Relaxed structures from a DFT study of these cases:
- MoCl5 adsorbed on a full inhibitor layer of isopropanol (bound by iPrOH + OH* → C3H7O* + H2O; 3.6 per nm²) on amorphous Al2O3 with 7.2 OH per nm²
- the reaction [C3H7O]* + MoCl5 → Cl* + [C3H7O]MoCl4 at a full inhibitor layer of isopropanol (bound by iPrOH + OH* → C3H7O* + H2O; 3.6 per nm²) on amorphous Al2O3 with 7.2 OH per nm²
- the reaction O-H* + MoCl5 → O-MoCl4* + HCl at a full inhibitor layer of isopropanol (bound by iPrOH + OH* → C3H7O* + H2O; 3.6 per nm²) on amorphous Al2O3 with 7.2 OH per nm²
- the reaction MoCl5 → MoCl4* + Cl* at a full inhibitor layer of isopropanol (bound by iPrOH + OH* → C3H7O* + H2O; 3.6 per nm²) on amorphous Al2O3 with 7.2 OH per nm²
- MoCl5 adsorbed on a full inhibitor layer of isopropanol (bound by iPrOH + OH* → C3H7O* + H2O; 3.6 per nm²), less one molecule per cell, on amorphous Al2O3 with 7.2 OH per nm²
- the reaction MoCl5 → MoCl4* + Cl* at a full inhibitor layer of isopropanol (bound by iPrOH + OH* → C3H7O* + H2O; 3.6 per nm²), less one molecule per cell, on amorphous Al2O3 with 7.2 OH per nm²
- the reaction [C3H7O]* + MoCl5 → Cl* + [C3H7O]MoCl4 at a full inhibitor layer of isopropanol (bound by iPrOH + OH* → C3H7O* + H2O; 3.6 per nm²), less one molecule per cell, on amorphous Al2O3 with 7.2 OH per nm²
- the reaction O-H* + MoCl5 → O-MoCl4* + HCl at a full inhibitor layer of isopropanol (bound by iPrOH + OH* → C3H7O* + H2O; 3.6 per nm²), less one molecule per cell, on amorphous Al2O3 with 7.2 OH per nm²

They can include metastable forms and reference structures, such as a clean host or a free molecule. Learned potentials proposed many of the starting structures, and made any amorphous part.

A slab (Al36C12Cl5H38MoO61, net moment 1 μB), relaxed in r2SCAN+rVV10 with the first 52 atoms held:
153
Lattice="10.3634 0 0 -0.0736 10.699 0 0 0 30" pbc="T T F"
H 0.559 4.656 6
H 9.607 0.713 6.199
H 5.632 10.403 6.731
O 0.467 5.129 6.829
O 9.748 10.666 6.761
H 9.216 6.821 7.071
O 5.081 10.394 7.52
H 5.85 3.325 7.611
H 1.074 0.032 7.696
O 8.667 6.339 7.703
O 9.895 2.857 7.856
O 7.309 9.059 7.923
O 7.394 1.112 8.008
O 5.21 2.731 8.013
O 2.407 3.369 8.13
Al 9.449 4.684 8.081
Al 1.776 5.05 8.104
O 2.843 6.349 8.106
Al 8.641 10.293 8.097
O 1.708 0.529 8.281
Al 1.059 2.227 8.485
Al 5.694 1.061 8.626
O 7.882 4.029 8.639
O 9.609 8.793 8.656
Al 8.473 2.212 8.85
Al 5.698 9.097 8.78
Al 8.071 7.672 8.858
O 3.776 9.044 9.201
Al 3.864 3.176 9.336
O 0.419 4.942 9.326
O 9.387 0.712 9.424
Al 3.141 7.388 9.432
O 4.031 1.361 9.509
O 6.329 7.542 9.528
Al 2.936 10.63 9.5
O 5.972 10.427 9.972
Al 6.879 4.149 10.114
O 0.801 2.328 10.245
O 5.134 4.168 10.174
Al 10.305 8.272 10.16
O 1.593 7.613 10.329
O 9.011 7.104 10.36
O 7.605 2.534 10.503
O 2.728 4.054 10.619
Al 0.226 0.58 10.739
O 4.096 6.629 10.674
Al 0.954 4.024 10.781
O 1.936 10.629 10.955
O 7.274 5.504 11.122
Al 5.875 6.843 11.183
O 9.971 9.604 11.252
Al 4.009 4.947 11.604
Al 5.882 10.126 11.646
Al 8.891 5.928 11.698
O 10.055 4.542 11.952
Al 8.016 1.812 12.086
Al 1.991 7.274 12.086
O 9.745 1.325 12.216
O 6.371 8.452 12.195
O 4.386 10.53 12.523
O 6.895 0.549 12.572
O 2.474 5.652 12.56
O 5.236 5.966 12.612
O 0.273 7.429 12.673
Al 2.544 10.393 12.695
O 4.517 3.559 12.753
Al 10.087 9.126 12.898
O 2.73 8.537 13.078
O 7.636 3.122 13.174
O 2.306 1.417 13.333
O 8.616 5.924 13.505
O 0.867 10.223 13.547
Al 0.383 1.201 13.726
Al 3.497 2.582 13.816
Al 6.013 3.332 13.765
Al 9.671 4.35 13.808
Al 7.068 8.521 13.875
O 8.819 8.618 13.974
Al 5.335 0.225 14.07
Al 2.269 5.353 14.301
Al 5.132 6.144 14.311
O 0.306 2.909 14.35
O 5.073 1.913 14.493
O 0.549 5.505 14.527
Al 9.966 7.036 14.461
H 1.253 3.246 14.646
O 2.636 3.739 14.777
O 6.492 7.148 14.792
O 6.625 10.002 14.798
O 9.374 0.927 14.945
O 6.046 4.719 14.893
O 3.498 6.563 14.857
O 3.885 9.969 14.948
Al 2.855 8.319 14.957
Al 7.642 5.627 15.081
O 0.999 8.029 15.206
O 8.644 4.128 15.333
Al 8.043 10.64 15.713
Al 9.131 2.509 15.894
O 8.853 6.733 15.933
H 3.918 10.009 15.923
H 0.847 8.297 16.123
H 8.559 7.59 16.316
O 7.643 1.527 16.507
O 3.059 8.518 16.732
H 0.956 4.172 16.764
O 8.455 9.362 16.818
H 4.981 1.102 17.036
H 2.27 2.053 17.022
H 5.82 3.451 16.959
H 5.397 7.361 17.036
O 10.09 2.605 17.315
H 3.008 6.543 17.335
C 0.779 3.496 17.614
H 5.94 10.477 17.638
C 6.903 1.759 17.734
C 3.336 7.531 17.703
C 5.716 0.818 17.795
C 6.469 3.206 17.8
H 7.334 3.875 17.798
C 2.053 2.704 17.873
H 0.54 9.593 17.881
H 10.192 0.479 18.003
H 2.909 3.369 18.013
C 4.837 7.46 17.968
C 8.769 9.491 18.211
H 9.475 7.457 18.446
C 10.119 10.158 18.394
H 5.171 8.376 18.464
H 7.593 1.552 18.56
H 9.86 4.937 18.563
H 5.08 6.615 18.62
H 5.915 3.368 18.725
H 7.73 7.659 18.687
H 8 10.115 18.689
H 5.235 0.886 18.773
H 1.937 2.079 18.763
C 0.39 4.356 18.807
H 1.504 7.775 18.837
C 8.707 8.118 18.857
C 2.583 7.834 18.988
H 1.19 5.053 19.072
H 2.826 8.843 19.331
H 0.023 10.204 19.453
H 0.172 3.722 19.671
H 2.858 7.127 19.774
H 8.865 8.198 19.934
Cl 3.918 4.406 20.623
Cl 7.71 5.247 20.627
Cl 6.294 2.507 21.61
Mo 5.839 4.776 21.72
Cl 5.298 7.015 21.856
Cl 5.768 4.628 23.947

A slab (Al36C12Cl5H38MoO61, net moment 1 μB), relaxed in r2SCAN+rVV10 with the first 52 atoms held:
153
Lattice="10.3634 0 0 -0.0736 10.699 0 0 0 30" pbc="T T F"
H 0.559 4.656 6
H 9.607 0.713 6.199
H 5.632 10.403 6.731
O 0.467 5.129 6.829
O 9.748 10.666 6.761
H 9.216 6.821 7.071
O 5.081 10.394 7.52
H 5.85 3.325 7.611
H 1.074 0.032 7.696
O 8.667 6.339 7.703
O 9.895 2.857 7.856
O 7.309 9.059 7.923
O 7.394 1.112 8.008
O 5.21 2.731 8.013
O 2.407 3.369 8.13
Al 9.449 4.684 8.081
Al 1.776 5.05 8.104
O 2.843 6.349 8.106
Al 8.641 10.293 8.097
O 1.708 0.529 8.281
Al 1.059 2.227 8.485
Al 5.694 1.061 8.626
O 7.882 4.029 8.639
O 9.609 8.793 8.656
Al 8.473 2.212 8.85
Al 5.698 9.097 8.78
Al 8.071 7.672 8.858
O 3.776 9.044 9.201
Al 3.864 3.176 9.336
O 0.419 4.942 9.326
O 9.387 0.712 9.424
Al 3.141 7.388 9.432
O 4.031 1.361 9.509
O 6.329 7.542 9.528
Al 2.936 10.63 9.5
O 5.972 10.427 9.972
Al 6.879 4.149 10.114
O 0.801 2.328 10.245
O 5.134 4.168 10.174
Al 10.305 8.272 10.16
O 1.593 7.613 10.329
O 9.011 7.104 10.36
O 7.605 2.534 10.503
O 2.728 4.054 10.619
Al 0.226 0.58 10.739
O 4.096 6.629 10.674
Al 0.954 4.024 10.781
O 1.936 10.629 10.955
O 7.274 5.504 11.122
Al 5.875 6.843 11.183
O 9.971 9.604 11.252
Al 4.009 4.947 11.604
Al 5.879 10.124 11.645
Al 8.892 5.929 11.697
O 10.057 4.544 11.951
Al 8.012 1.812 12.088
Al 1.994 7.273 12.085
O 9.742 1.324 12.218
O 6.372 8.455 12.198
O 4.385 10.535 12.518
O 6.889 0.547 12.577
O 2.478 5.652 12.563
O 5.236 5.966 12.611
O 0.275 7.428 12.67
Al 2.547 10.396 12.693
O 4.514 3.562 12.758
Al 10.093 9.126 12.897
O 2.732 8.538 13.075
O 7.626 3.12 13.172
O 2.307 1.421 13.331
O 8.619 5.924 13.503
O 0.871 10.225 13.546
Al 0.386 1.204 13.726
Al 3.496 2.583 13.822
Al 6.009 3.335 13.771
Al 9.68 4.357 13.807
Al 7.073 8.528 13.878
O 8.825 8.618 13.972
Al 5.35 0.231 14.061
O 0.312 2.915 14.341
Al 2.273 5.355 14.306
Al 5.134 6.148 14.31
O 5.073 1.915 14.498
O 0.553 5.511 14.528
Al 9.966 7.039 14.459
H 1.258 3.249 14.648
O 2.634 3.739 14.787
O 6.495 7.152 14.786
O 6.639 10.011 14.806
O 6.045 4.722 14.898
O 3.499 6.568 14.861
Al 2.855 8.326 14.949
O 3.902 9.966 14.938
O 9.388 0.934 14.957
Al 7.643 5.627 15.077
O 1 8.032 15.201
O 8.647 4.129 15.327
Al 8.055 10.648 15.726
Al 9.151 2.52 15.898
O 8.852 6.733 15.929
H 3.93 10.009 15.913
H 0.851 8.309 16.115
H 8.558 7.587 16.316
O 7.667 1.535 16.526
O 3.044 8.545 16.726
H 0.901 4.301 16.812
O 8.467 9.364 16.825
H 5.296 7.198 16.892
H 5.034 1.112 17.064
H 5.853 3.474 17.073
H 2.396 2.353 17.245
O 10.138 2.64 17.298
H 2.88 6.594 17.386
C 0.709 3.634 17.665
C 3.314 7.56 17.7
H 5.975 10.485 17.691
C 5.758 0.831 17.834
C 6.955 1.76 17.771
H 7.421 3.865 17.823
H 0.58 9.713 17.816
C 6.547 3.212 17.874
C 4.819 7.376 17.856
H 10.148 0.546 17.993
C 2.018 2.969 18.064
C 8.831 9.471 18.207
H 2.779 3.718 18.301
H 9.675 7.483 18.332
H 5.263 8.284 18.274
C 10.142 10.22 18.362
H 9.587 4.977 18.466
H 5.054 6.538 18.518
H 7.659 1.527 18.579
H 7.942 7.556 18.683
H 8.04 10.028 18.734
H 5.266 0.914 18.805
H 6.059 3.39 18.834
C 0.137 4.479 18.795
C 8.893 8.079 18.809
H 1.863 2.33 18.938
H 1.6 8.03 18.942
C 2.684 7.958 19.026
H 0.849 5.246 19.112
H 3.067 8.933 19.34
H 0.074 10.264 19.414
H 10.264 3.845 19.654
H 2.912 7.225 19.803
H 9.112 8.134 19.877
Cl 4.241 4.731 20.81
Cl 7.365 5.369 20.82
Cl 5.999 8.214 21.213
Mo 5.531 6.162 21.971
Cl 3.618 7.004 22.943
Cl 6.319 5.445 23.914

A slab (Al36C12Cl5H38MoO61, net moment 1 μB), relaxed in r2SCAN+rVV10 with the first 52 atoms held:
153
Lattice="10.3634 0 0 -0.0736 10.699 0 0 0 30" pbc="T T F"
H 0.559 4.656 6
H 9.607 0.713 6.199
H 5.632 10.403 6.731
O 0.467 5.129 6.829
O 9.748 10.666 6.761
H 9.216 6.821 7.071
O 5.081 10.394 7.52
H 5.85 3.325 7.611
H 1.074 0.032 7.696
O 8.667 6.339 7.703
O 9.895 2.857 7.856
O 7.309 9.059 7.923
O 7.394 1.112 8.008
O 5.21 2.731 8.013
O 2.407 3.369 8.13
Al 9.449 4.684 8.081
Al 1.776 5.05 8.104
O 2.843 6.349 8.106
Al 8.641 10.293 8.097
O 1.708 0.529 8.281
Al 1.059 2.227 8.485
Al 5.694 1.061 8.626
O 7.882 4.029 8.639
O 9.609 8.793 8.656
Al 8.473 2.212 8.85
Al 5.698 9.097 8.78
Al 8.071 7.672 8.858
O 3.776 9.044 9.201
Al 3.864 3.176 9.336
O 0.419 4.942 9.326
O 9.387 0.712 9.424
Al 3.141 7.388 9.432
O 4.031 1.361 9.509
O 6.329 7.542 9.528
Al 2.936 10.63 9.5
O 5.972 10.427 9.972
Al 6.879 4.149 10.114
O 0.801 2.328 10.245
O 5.134 4.168 10.174
Al 10.305 8.272 10.16
O 1.593 7.613 10.329
O 9.011 7.104 10.36
O 7.605 2.534 10.503
O 2.728 4.054 10.619
Al 0.226 0.58 10.739
O 4.096 6.629 10.674
Al 0.954 4.024 10.781
O 1.936 10.629 10.955
O 7.274 5.504 11.122
Al 5.875 6.843 11.183
O 9.971 9.604 11.252
Al 4.009 4.947 11.604
Al 5.887 10.125 11.643
Al 8.891 5.928 11.704
O 10.05 4.538 11.955
Al 8.018 1.817 12.086
Al 1.988 7.271 12.083
O 9.744 1.327 12.212
O 6.374 8.45 12.194
O 4.384 10.533 12.497
O 6.889 0.56 12.57
O 2.463 5.646 12.55
O 5.236 5.969 12.616
O 4.525 3.562 12.746
O 0.268 7.424 12.676
Al 2.545 10.391 12.698
Al 10.084 9.123 12.899
O 2.725 8.534 13.072
O 7.654 3.13 13.184
O 2.297 1.423 13.32
O 8.607 5.915 13.518
O 0.861 10.221 13.555
Al 0.376 1.2 13.722
Al 3.496 2.583 13.798
Al 6.019 3.334 13.764
Al 9.648 4.335 13.814
Al 7.062 8.506 13.877
Al 5.326 0.229 14.046
O 8.816 8.61 13.974
Al 2.257 5.35 14.292
Al 5.13 6.14 14.317
O 0.298 2.901 14.368
O 5.072 1.916 14.477
O 0.537 5.493 14.525
Al 9.967 7.03 14.465
H 1.246 3.248 14.639
O 2.636 3.738 14.764
O 3.485 6.557 14.836
O 6.488 7.143 14.809
O 6.605 9.992 14.779
O 9.345 0.933 14.923
O 6.046 4.713 14.899
O 3.852 10.008 14.9
Al 2.868 8.317 14.95
Al 7.639 5.626 15.103
O 1.018 8.009 15.222
O 8.644 4.122 15.369
Al 8.011 10.654 15.684
Al 9.117 2.491 15.91
O 8.855 6.739 15.948
H 3.882 10.048 15.877
H 0.833 8.271 16.134
H 8.555 7.595 16.328
O 7.582 1.539 16.467
H 1.638 2.552 16.623
O 3.201 8.562 16.688
O 8.44 9.408 16.808
H 4.861 1.234 16.902
H 5.797 3.512 17.052
H 0.729 4.839 17.055
H 4.156 5.964 17.071
O 10.075 2.412 17.347
H 5.733 10.505 17.404
C 1.067 2.758 17.543
C 5.567 0.846 17.641
H 0.654 9.436 17.617
C 6.807 1.718 17.682
H 5.261 7.212 17.692
C 1.209 4.245 17.837
C 4.298 6.714 17.848
C 3.182 7.758 17.846
C 6.453 3.179 17.858
H 7.349 3.805 17.866
H 2.263 4.529 17.899
H 2.216 7.226 17.916
H 10.217 7.889 18.054
C 8.929 9.614 18.138
C 10.288 8.958 18.279
H 9.052 10.692 18.316
H 1.559 0.838 18.393
H 7.448 1.397 18.511
H 5.078 0.855 18.617
C 1.669 1.895 18.639
H 2.732 2.115 18.76
H 5.937 3.319 18.81
H 0.727 4.487 18.791
H 4.327 6.197 18.81
H 7.806 7.969 18.944
H 2.63 9.486 19.032
H 6.96 9.522 19.037
C 3.334 8.655 19.067
C 7.934 9.039 19.129
H 4.346 9.067 19.093
H 0.304 9.053 19.298
H 1.175 2.08 19.596
H 3.17 8.095 19.991
Cl 9.029 2.99 20.171
H 8.286 9.161 20.156
Cl 6.574 5.91 20.627
Cl 9.769 6.1 20.72
Mo 8.18 4.577 21.451
Cl 6.531 3.162 22.248
Cl 8.865 4.922 23.552

A slab (Al36C12H38O61), relaxed in r2SCAN+rVV10 with the first 52 atoms held:
147
Lattice="10.3634 0 0 -0.0736 10.699 0 0 0 27.5" pbc="T T F"
H 0.559 4.656 6
H 9.607 0.713 6.199
H 5.632 10.403 6.731
O 0.467 5.129 6.829
O 9.748 10.666 6.761
H 9.216 6.821 7.071
O 5.081 10.394 7.52
H 5.85 3.325 7.611
H 1.074 0.032 7.696
O 8.667 6.339 7.703
O 9.895 2.857 7.856
O 7.309 9.059 7.923
O 7.394 1.112 8.008
O 5.21 2.731 8.013
O 2.407 3.369 8.13
Al 9.449 4.684 8.081
Al 1.776 5.05 8.104
O 2.843 6.349 8.106
Al 8.641 10.293 8.097
O 1.708 0.529 8.281
Al 1.059 2.227 8.485
Al 5.694 1.061 8.626
O 7.882 4.029 8.639
O 9.609 8.793 8.656
Al 8.473 2.212 8.85
Al 5.698 9.097 8.78
Al 8.071 7.672 8.858
O 3.776 9.044 9.201
Al 3.864 3.176 9.336
O 0.419 4.942 9.326
O 9.387 0.712 9.424
Al 3.141 7.388 9.432
O 4.031 1.361 9.509
O 6.329 7.542 9.528
Al 2.936 10.63 9.5
O 5.972 10.427 9.972
Al 6.879 4.149 10.114
O 0.801 2.328 10.245
O 5.134 4.168 10.174
Al 10.305 8.272 10.16
O 1.593 7.613 10.329
O 9.011 7.104 10.36
O 7.605 2.534 10.503
O 2.728 4.054 10.619
Al 0.226 0.58 10.739
O 4.096 6.629 10.674
Al 0.954 4.024 10.781
O 1.936 10.629 10.955
O 7.274 5.504 11.122
Al 5.875 6.843 11.183
O 9.971 9.604 11.252
Al 4.009 4.947 11.604
Al 5.881 10.126 11.646
Al 8.891 5.929 11.697
O 10.054 4.543 11.95
Al 8.015 1.814 12.087
Al 1.991 7.273 12.086
O 9.743 1.325 12.216
O 6.372 8.453 12.196
O 4.386 10.533 12.52
O 6.892 0.551 12.574
O 2.475 5.651 12.562
O 5.237 5.966 12.613
O 0.273 7.428 12.671
Al 2.545 10.394 12.694
O 4.515 3.561 12.758
Al 10.089 9.126 12.898
O 2.731 8.537 13.076
O 7.633 3.123 13.174
O 2.306 1.419 13.332
O 8.615 5.924 13.504
O 0.869 10.224 13.545
Al 0.384 1.202 13.725
Al 3.495 2.583 13.821
Al 6.011 3.334 13.77
Al 9.67 4.351 13.806
Al 7.069 8.523 13.877
O 8.82 8.619 13.973
Al 5.34 0.228 14.065
O 0.305 2.911 14.344
Al 2.269 5.352 14.304
Al 5.132 6.145 14.312
O 5.073 1.914 14.495
O 0.549 5.506 14.525
Al 9.966 7.036 14.458
H 1.25 3.246 14.65
O 2.632 3.737 14.786
O 6.492 7.15 14.793
O 6.63 10.007 14.799
O 9.38 0.928 14.949
O 6.045 4.72 14.899
O 3.497 6.565 14.858
O 3.889 9.971 14.941
Al 2.855 8.322 14.954
Al 7.642 5.627 15.08
O 0.998 8.03 15.203
O 8.645 4.129 15.332
Al 8.047 10.645 15.716
Al 9.147 2.514 15.893
O 8.853 6.734 15.929
H 3.918 10.012 15.916
H 0.846 8.305 16.117
H 8.558 7.59 16.31
O 7.653 1.533 16.512
O 3.055 8.53 16.727
H 0.884 4.289 16.829
O 8.451 9.361 16.82
H 4.999 1.171 17.026
H 5.379 7.336 17.041
H 5.891 3.509 17.081
H 2.39 2.36 17.25
O 10.128 2.614 17.294
H 2.984 6.556 17.331
H 5.909 10.5 17.604
C 0.688 3.614 17.676
C 3.32 7.541 17.698
C 5.716 0.846 17.784
C 6.935 1.748 17.754
C 6.56 3.208 17.888
H 7.452 3.839 17.874
H 0.514 9.677 17.906
C 4.817 7.456 17.97
H 10.1 0.521 18.065
C 1.998 2.953 18.078
C 8.751 9.463 18.217
H 2.749 3.701 18.347
H 9.557 7.463 18.387
H 5.161 8.38 18.446
C 10.066 10.191 18.429
H 9.551 4.942 18.47
H 7.625 1.481 18.563
H 5.054 6.622 18.636
H 7.809 7.564 18.645
H 7.947 10.032 18.707
H 5.226 0.902 18.758
H 6.052 3.368 18.841
C 0.101 4.447 18.805
H 1.484 7.822 18.815
C 8.761 8.07 18.822
H 1.835 2.292 18.934
C 2.561 7.852 18.979
H 0.803 5.217 19.134
H 2.823 8.853 19.331
H -0.04 10.219 19.491
H 10.223 3.805 19.657
H 2.806 7.131 19.762
H 8.925 8.126 19.9

A slab (Al36C12Cl5H38MoO61, net moment 1 μB), relaxed in r2SCAN+rVV10 with the first 52 atoms held:
153
Lattice="10.3634 0 0 -0.0736 10.699 0 0 0 30" pbc="T T F"
H 0.559 4.656 6
H 9.607 0.713 6.199
H 5.632 10.403 6.731
O 0.467 5.129 6.829
O 9.748 10.666 6.761
H 9.216 6.821 7.071
O 5.081 10.394 7.52
H 5.85 3.325 7.611
H 1.074 0.032 7.696
O 8.667 6.339 7.703
O 9.895 2.857 7.856
O 7.309 9.059 7.923
O 7.394 1.112 8.008
O 5.21 2.731 8.013
O 2.407 3.369 8.13
Al 9.449 4.684 8.081
Al 1.776 5.05 8.104
O 2.843 6.349 8.106
Al 8.641 10.293 8.097
O 1.708 0.529 8.281
Al 1.059 2.227 8.485
Al 5.694 1.061 8.626
O 7.882 4.029 8.639
O 9.609 8.793 8.656
Al 8.473 2.212 8.85
Al 5.698 9.097 8.78
Al 8.071 7.672 8.858
O 3.776 9.044 9.201
Al 3.864 3.176 9.336
O 0.419 4.942 9.326
O 9.387 0.712 9.424
Al 3.141 7.388 9.432
O 4.031 1.361 9.509
O 6.329 7.542 9.528
Al 2.936 10.63 9.5
O 5.972 10.427 9.972
Al 6.879 4.149 10.114
O 0.801 2.328 10.245
O 5.134 4.168 10.174
Al 10.305 8.272 10.16
O 1.593 7.613 10.329
O 9.011 7.104 10.36
O 7.605 2.534 10.503
O 2.728 4.054 10.619
Al 0.226 0.58 10.739
O 4.096 6.629 10.674
Al 0.954 4.024 10.781
O 1.936 10.629 10.955
O 7.274 5.504 11.122
Al 5.875 6.843 11.183
O 9.971 9.604 11.252
Al 4.009 4.947 11.604
Al 5.907 10.099 11.631
Al 8.897 5.932 11.687
O 10.012 4.533 11.888
Al 8.032 1.79 12.062
Al 2.005 7.234 12.081
O 6.401 8.446 12.205
O 9.723 1.263 12.25
O 4.416 10.509 12.477
O 6.913 0.534 12.566
O 2.503 5.624 12.635
O 5.241 5.972 12.599
O 0.273 7.382 12.629
O 4.521 3.583 12.741
Al 2.572 10.419 12.708
Al 10.13 9.095 12.895
O 2.701 8.552 13.038
O 7.745 3.161 13.125
O 2.397 1.403 13.395
O 8.601 5.878 13.501
O 0.84 10.24 13.612
Al 6.083 3.368 13.668
Al 9.543 4.239 13.73
Al 0.273 1.169 13.822
Al 3.591 2.558 13.833
Al 7.118 8.527 13.885
O 8.859 8.565 13.949
Al 5.407 0.22 14.006
O 0.362 2.92 14.04
O 5.223 1.922 14.349
Al 5.164 6.151 14.295
O 0.514 5.386 14.444
Al 2.264 5.38 14.414
Al 9.982 6.949 14.404
H 1.068 3.221 14.63
O 6.106 4.717 14.806
O 6.534 7.143 14.78
O 6.672 10.013 14.821
O 3.547 6.611 14.853
Al 2.87 8.342 14.904
O 3.914 9.966 14.856
O 2.911 3.775 14.992
Al 7.665 5.623 15.092
O 1.038 7.917 15.112
O 9.254 1.094 15.167
O 8.613 4.061 15.37
H 3.813 10.225 15.79
O 8.9 6.702 15.925
Al 7.96 10.663 15.897
H 0.943 8.068 16.065
Al 8.831 2.562 16.278
H 8.614 7.568 16.299
H 5.489 7.886 16.502
Cl 1.369 1.849 16.701
O 2.878 8.591 16.691
O 7.498 1.387 16.927
O 8.434 9.302 16.872
Cl 4.382 1.526 17.004
H 0.578 9.89 17.031
Mo 3.01 3.423 17.117
Cl 1.656 5.338 17.167
Cl 4.788 4.829 17.332
H 5.265 9.348 17.444
C 5.127 8.268 17.451
H 3.518 6.871 17.581
C 3.659 7.973 17.667
O 9.436 2.924 17.82
H 0.557 8.262 17.769
C 0.262 9.308 17.896
C 9.139 9.411 18.12
H 5.743 7.839 18.244
H 7.081 3.584 18.272
H 9.408 5.443 18.266
C 7.303 1.435 18.414
H 6.76 10.029 18.533
H 8.815 7.354 18.622
H 8.937 10.393 18.559
H 0.717 3.667 18.716
H 8.317 1.391 18.792
H 5.623 2.735 18.827
H 0.816 9.683 18.757
H 5.46 0.383 18.894
C 6.705 2.749 18.858
C 10.026 3.512 18.937
C 6.537 0.268 18.983
C 8.673 8.332 19.08
C 3.229 8.37 19.071
C 9.434 4.886 19.204
H 3.25 9.46 19.169
H 2.226 8.015 19.301
Cl 2.979 3.114 19.402
H 7.626 8.436 19.356
H 8.422 4.824 19.607
H 3.915 7.94 19.804
H 0.062 1.625 19.907
H 7 2.925 19.895
H 10.056 5.436 19.914
H 6.781 0.213 20.048
H 9.272 8.364 19.994
C 9.994 2.598 20.155
H 8.985 2.451 20.544
H 0.235 3.038 20.951

A slab (Al36C12H38O61), relaxed in r2SCAN+rVV10 with the first 52 atoms held:
147
Lattice="10.3634 0 0 -0.0736 10.699 0 0 0 27.5" pbc="T T F"
H 0.559 4.656 6
H 9.607 0.713 6.199
H 5.632 10.403 6.731
O 0.467 5.129 6.829
O 9.748 10.666 6.761
H 9.216 6.821 7.071
O 5.081 10.394 7.52
H 5.85 3.325 7.611
H 1.074 0.032 7.696
O 8.667 6.339 7.703
O 9.895 2.857 7.856
O 7.309 9.059 7.923
O 7.394 1.112 8.008
O 5.21 2.731 8.013
O 2.407 3.369 8.13
Al 9.449 4.684 8.081
Al 1.776 5.05 8.104
O 2.843 6.349 8.106
Al 8.641 10.293 8.097
O 1.708 0.529 8.281
Al 1.059 2.227 8.485
Al 5.694 1.061 8.626
O 7.882 4.029 8.639
O 9.609 8.793 8.656
Al 8.473 2.212 8.85
Al 5.698 9.097 8.78
Al 8.071 7.672 8.858
O 3.776 9.044 9.201
Al 3.864 3.176 9.336
O 0.419 4.942 9.326
O 9.387 0.712 9.424
Al 3.141 7.388 9.432
O 4.031 1.361 9.509
O 6.329 7.542 9.528
Al 2.936 10.63 9.5
O 5.972 10.427 9.972
Al 6.879 4.149 10.114
O 0.801 2.328 10.245
O 5.134 4.168 10.174
Al 10.305 8.272 10.16
O 1.593 7.613 10.329
O 9.011 7.104 10.36
O 7.605 2.534 10.503
O 2.728 4.054 10.619
Al 0.226 0.58 10.739
O 4.096 6.629 10.674
Al 0.954 4.024 10.781
O 1.936 10.629 10.955
O 7.274 5.504 11.122
Al 5.875 6.843 11.183
O 9.971 9.604 11.252
Al 4.009 4.947 11.604
Al 5.885 10.124 11.642
Al 8.89 5.929 11.702
O 10.053 4.542 11.954
Al 8.015 1.817 12.087
Al 1.991 7.271 12.085
O 9.742 1.326 12.214
O 6.374 8.452 12.195
O 4.384 10.537 12.497
O 6.887 0.557 12.572
O 2.467 5.645 12.554
O 5.237 5.969 12.615
O 0.274 7.429 12.679
Al 2.547 10.394 12.698
O 4.516 3.565 12.755
Al 10.088 9.126 12.899
O 2.732 8.536 13.07
O 7.641 3.128 13.18
O 2.3 1.424 13.325
O 8.615 5.924 13.513
O 0.865 10.224 13.551
Al 0.379 1.203 13.722
Al 3.493 2.585 13.814
Al 6.013 3.337 13.767
Al 9.663 4.349 13.813
Al 7.066 8.515 13.876
Al 5.333 0.235 14.043
O 8.82 8.617 13.976
Al 2.265 5.346 14.296
Al 5.133 6.146 14.315
O 0.301 2.908 14.353
O 5.073 1.918 14.486
O 0.547 5.504 14.532
Al 9.973 7.039 14.47
H 1.244 3.242 14.653
O 2.635 3.735 14.787
O 3.489 6.558 14.838
O 6.492 7.15 14.804
O 6.61 10 14.784
O 9.358 0.932 14.933
O 6.048 4.72 14.898
Al 2.873 8.319 14.946
O 3.864 10.004 14.901
Al 7.643 5.631 15.091
O 1.022 8.026 15.223
O 8.647 4.131 15.351
Al 8.017 10.657 15.69
Al 9.132 2.504 15.9
O 8.857 6.743 15.948
H 3.901 10.041 15.877
H 0.835 8.332 16.12
H 8.552 7.604 16.313
O 7.615 1.537 16.491
O 3.204 8.556 16.687
O 8.426 9.383 16.796
H 0.924 4.163 16.856
H 4.949 1.175 16.965
H 5.836 3.513 17.035
H 4.21 5.942 17.099
H 2.373 2.218 17.311
O 10.108 2.524 17.309
H 5.301 7.262 17.579
H 0.581 9.775 17.613
H 5.849 10.505 17.56
C 5.655 0.852 17.734
C 6.874 1.753 17.719
C 0.687 3.502 17.705
C 6.498 3.213 17.849
H 7.388 3.846 17.84
C 4.37 6.739 17.825
C 3.218 7.745 17.835
H 2.271 7.179 17.907
H 0.091 8.089 17.993
C 1.97 2.809 18.136
C 8.864 9.529 18.147
C -0.037 9.145 18.258
H 2.73 3.536 18.436
H 8.772 10.582 18.448
H 7.547 1.486 18.543
H 9.574 4.886 18.454
H 5.152 0.912 18.701
H 5.981 3.374 18.797
C 0.1 4.364 18.813
H 4.485 6.277 18.81
H 8.094 7.615 18.763
H 1.769 2.139 18.977
C 7.993 8.667 19.045
H 6.943 8.946 18.956
H 2.612 9.452 19.021
C 3.343 8.645 19.058
H 4.34 9.093 19.079
H 0.82 5.115 19.153
H 0.321 9.268 19.282
H 10.182 3.738 19.664
H 3.202 8.081 19.983
H 8.291 8.769 20.091
